Relaxed surfaces of AlZn (R-3m)

Miller indices refer to the conventional cell with roughly a = 2.8 Å, c = 27.2 Å. A slab's termination, or an adsorbate's site, needn't be the most stable one. Unless it was free, the lattice is the bulk crystal's, which may come from another functional.

A (10-14) slab (8 Al and 8 Zn atoms), relaxed in r2SCAN:
16
Lattice="2.806 0 0 0 9.5083 0 0 0 20.8171" pbc="T T F"
Al 1.403 0.628 6.884
Zn 0 7.814 6.922
Al 0 3.133 7.015
Zn 1.403 5.569 7.062
Al 0 1.468 9.212
Zn 1.403 8.608 9.226
Al 1.403 3.968 9.319
Zn 0 6.34 9.359
Al 1.403 2.228 11.498
Zn 0 9.365 11.458
Al 0 4.728 11.605
Zn 1.403 7.096 11.592
Zn 1.403 0.627 13.755
Al 0 3.063 13.802
Al 1.403 5.568 13.933
Zn 0 7.89 13.895

A (10-14) slab with Cl added as an adsorbate (24 Al, 1 Cl and 24 Zn atoms), relaxed in r2SCAN with the first 24 atoms held:
49
Lattice="8.4179 0 0 0 9.5083 0 0 0 20.8171" pbc="T T F"
Al 1.403 0.628 5.634
Al 4.209 0.628 5.634
Al 7.015 0.628 5.634
Zn 0 7.814 5.672
Zn 2.806 7.814 5.672
Zn 5.612 7.814 5.672
Al 0 3.133 5.765
Al 2.806 3.133 5.765
Al 5.612 3.133 5.765
Zn 1.403 5.569 5.812
Zn 4.209 5.569 5.812
Zn 7.015 5.569 5.812
Al 0 1.468 7.962
Al 2.806 1.468 7.962
Al 5.612 1.468 7.962
Zn 1.403 8.608 7.976
Zn 4.209 8.608 7.976
Zn 7.015 8.608 7.976
Al 1.403 3.968 8.069
Al 4.209 3.968 8.069
Al 7.015 3.968 8.069
Zn 0 6.34 8.109
Zn 2.806 6.34 8.109
Zn 5.612 6.34 8.109
Al 1.403 2.211 10.249
Al 4.206 2.205 10.247
Al 7.018 2.205 10.247
Zn 0.011 9.343 10.205
Zn 2.795 9.343 10.205
Zn 5.612 9.361 10.206
Al 5.612 4.724 10.343
Zn 4.207 7.092 10.325
Zn 7.017 7.092 10.325
Al 0.022 4.74 10.372
Al 2.784 4.74 10.372
Zn 1.403 7.067 10.369
Zn 1.403 0.602 12.497
Zn 4.191 0.605 12.501
Zn 7.033 0.605 12.501
Al 0.004 3.049 12.537
Al 2.802 3.049 12.537
Al 5.612 3.028 12.544
Al 4.214 5.564 12.637
Al 7.01 5.564 12.637
Zn 0.015 7.852 12.601
Zn 2.791 7.852 12.601
Zn 5.612 7.889 12.588
Al 1.403 5.545 13.147
Cl 1.403 5.362 15.313

A (10-14) slab with Cl added as an adsorbate (24 Al, 1 Cl and 24 Zn atoms), relaxed in r2SCAN with the first 24 atoms held:
49
Lattice="8.4179 0 0 0 9.5083 0 0 0 20.8171" pbc="T T F"
Al 1.403 0.628 5.634
Al 4.209 0.628 5.634
Al 7.015 0.628 5.634
Zn 0 7.814 5.672
Zn 2.806 7.814 5.672
Zn 5.612 7.814 5.672
Al 0 3.133 5.765
Al 2.806 3.133 5.765
Al 5.612 3.133 5.765
Zn 1.403 5.569 5.812
Zn 4.209 5.569 5.812
Zn 7.015 5.569 5.812
Al 0 1.468 7.962
Al 2.806 1.468 7.962
Al 5.612 1.468 7.962
Zn 1.403 8.608 7.976
Zn 4.209 8.608 7.976
Zn 7.015 8.608 7.976
Al 1.403 3.968 8.069
Al 4.209 3.968 8.069
Al 7.015 3.968 8.069
Zn 0 6.34 8.109
Zn 2.806 6.34 8.109
Zn 5.612 6.34 8.109
Al 4.228 2.195 10.227
Zn 0.011 9.359 10.23
Zn 2.777 9.359 10.219
Zn 5.62 9.354 10.216
Al 1.403 2.232 10.253
Al 7.036 2.22 10.254
Al 5.602 4.734 10.332
Zn 1.391 7.078 10.323
Zn 4.18 7.096 10.338
Zn 7.021 7.087 10.313
Al 0.023 4.701 10.441
Al 2.782 4.725 10.367
Zn 1.41 0.631 12.511
Zn 4.24 0.587 12.516
Zn 7.041 0.624 12.533
Al 2.924 2.962 12.48
Al 5.67 3.061 12.549
Al 4.18 5.553 12.641
Al 6.959 5.604 12.599
Zn -0.001 7.876 12.617
Zn 2.785 7.88 12.634
Zn 5.6 7.892 12.6
Al 0.017 3.038 12.684
Al 1.388 5.587 12.791
Cl 0.892 4.175 14.724

A (10-14) slab (24 Al and 24 Zn atoms), relaxed in r2SCAN with the first 24 atoms held:
48
Lattice="8.4179 0 0 0 9.5083 0 0 0 20.8171" pbc="T T F"
Al 1.403 0.628 5.634
Al 4.209 0.628 5.634
Al 7.015 0.628 5.634
Zn 0 7.814 5.672
Zn 2.806 7.814 5.672
Zn 5.612 7.814 5.672
Al 0 3.133 5.765
Al 2.806 3.133 5.765
Al 5.612 3.133 5.765
Zn 1.403 5.569 5.812
Zn 4.209 5.569 5.812
Zn 7.015 5.569 5.812
Al 0 1.468 7.962
Al 2.806 1.468 7.962
Al 5.612 1.468 7.962
Zn 1.403 8.608 7.976
Zn 4.209 8.608 7.976
Zn 7.015 8.608 7.976
Al 1.403 3.968 8.069
Al 4.209 3.968 8.069
Al 7.015 3.968 8.069
Zn 0 6.34 8.109
Zn 2.806 6.34 8.109
Zn 5.612 6.34 8.109
Al 1.403 2.209 10.249
Al 4.209 2.207 10.249
Al 7.015 2.207 10.249
Zn 0 9.354 10.205
Zn 2.806 9.354 10.205
Zn 5.612 9.352 10.205
Al 2.808 4.727 10.348
Al 5.612 4.729 10.347
Al 8.416 4.727 10.348
Zn 1.403 7.092 10.333
Zn 4.207 7.093 10.335
Zn 7.017 7.093 10.335
Zn 1.403 0.617 12.498
Zn 4.209 0.615 12.497
Zn 7.015 0.615 12.497
Al 0 3.052 12.548
Al 2.805 3.052 12.548
Al 5.612 3.05 12.545
Zn 0 7.88 12.612
Zn 2.806 7.88 12.612
Zn 5.612 7.88 12.607
Al 1.403 5.559 12.657
Al 4.211 5.56 12.656
Al 7.013 5.56 12.656
